Relaxed crystal structures

Fe6Ge2N (I4/mmm), relaxed in r2SCAN:
{"group": "I4/mmm", "cell": {"a": 5.568, "c": 6.717}, "sites": [["Fe", "4e", 0, 0, 0.2892], ["Fe", "8h", 0.2459, 0.2459, 0], ["Ge", "4d", 0, 0.5, 0.25], ["N", "2a", 0, 0, 0]]}

Mn9Fe11Ge12 (P-62m), relaxed in r2SCAN:
{"group": "P-62m", "cell": {"a": 7.159, "c": 9.712}, "sites": [["Fe", "3f", 0.207, 0, 0], ["Mn", "6i", 0.7585, 0, 0.2445], ["Mn", "3g", 0.2428, 0, 0.5], ["Fe", "4h", "1/3", "2/3", 0.1267], ["Fe", "4h", "1/3", "2/3", 0.3746], ["Ge", "3f", 0.5942, 0, 0], ["Ge", "6i", 0.3942, 0, 0.2479], ["Ge", "3g", 0.6059, 0, 0.5]]}

Mn3Fe7Ge6 (P-62m), relaxed in r2SCAN:
{"group": "P-62m", "cell": {"a": 7.136, "c": 4.814}, "sites": [["Fe", "3f", 0.2064, 0, 0], ["Mn", "3g", 0.757, 0, 0.5], ["Fe", "4h", "1/3", "2/3", 0.254], ["Ge", "3f", 0.5955, 0, 0], ["Ge", "3g", 0.3928, 0, 0.5]]}

Mn6Fe16Ge7 (Fm-3m), relaxed in r2SCAN:
{"group": "Fm-3m", "cell": {"a": 11.638}, "sites": [["Mn", "24e", 0.1799, 0, 0], ["Fe", "32f", 0.1694, 0.1694, 0.1694], ["Fe", "32f", 0.3757, 0.3757, 0.3757], ["Ge", "4b", 0.5, 0.5, 0.5], ["Ge", "24d", 0, 0.25, 0.25]]}

Mn2Fe3Ge3 (P63/mmc), relaxed in r2SCAN:
{"group": "P6_3/mmc", "cell": {"a": 12.312, "c": 4.868}, "sites": [["Fe", "6h", 0.076, 0.152, 0.25], ["Mn", "6h", 0.4129, 0.8258, 0.25], ["Mn", "6h", 0.7494, 0.4988, 0.25], ["Fe", "12i", 0.3323, 0, 0], ["Ge", "6h", 0.1989, 0.3978, 0.25], ["Ge", "6h", 0.5349, 0.0698, 0.25], ["Ge", "6h", 0.8721, 0.7442, 0.25]]}

Mn9Fe11Ge12 (C2/m), relaxed in r2SCAN:
{"group": "C2/m", "cell": {"a": 6.934, "b": 12.168, "c": 10.469, "beta": 88.51}, "sites": [["Fe", "2a", 0, 0, 0], ["Fe", "4g", 0, 0.3263, 0], ["Mn", "2c", 0, 0, 0.5], ["Mn", "4h", 0, 0.3275, 0.5], ["Mn", "4i", -0.0303, 0, 0.2449], ["Mn", "8j", 0.0137, 0.3377, 0.2474], ["Ge", "4i", 0.6298, 0, 0.1053], ["Ge", "8j", 0.6795, 0.3455, 0.1446], ["Ge", "4i", 0.3706, 0, 0.3893], ["Ge", "8j", 0.3267, 0.3396, 0.3731], ["Fe", "8j", 0.8313, 0.1656, 0.0952], ["Fe", "8j", 0.1717, 0.1622, 0.3908]]}

Mn9Fe11Ge12 (Amm2), relaxed in r2SCAN:
{"group": "Amm2", "cell": {"a": 9.72, "b": 12.356, "c": 7.133}, "sites": [["Fe", "2a", 0, 0, 0.225], ["Mn", "4d", 0, 0.1148, 0.8777], ["Ge", "2a", 0, 0, 0.5913], ["Ge", "4d", 0, 0.3039, 0.6955], ["Fe", "4c", 0.2585, 0, 0.7745], ["Mn", "8f", 0.2478, 0.1156, 0.1137], ["Ge", "4c", 0.2475, 0, 0.4004], ["Ge", "8f", 0.2493, 0.3032, 0.2949], ["Mn", "2b", 0.5, 0, 0.231], ["Mn", "4e", 0.5, 0.1213, 0.8661], ["Ge", "2b", 0.5, 0, 0.5937], ["Ge", "4e", 0.5, 0.3037, 0.6879], ["Fe", "8f", 0.1248, 0.3301, -0.004], ["Fe", "8f", 0.3752, 0.3322, -0.0082]]}
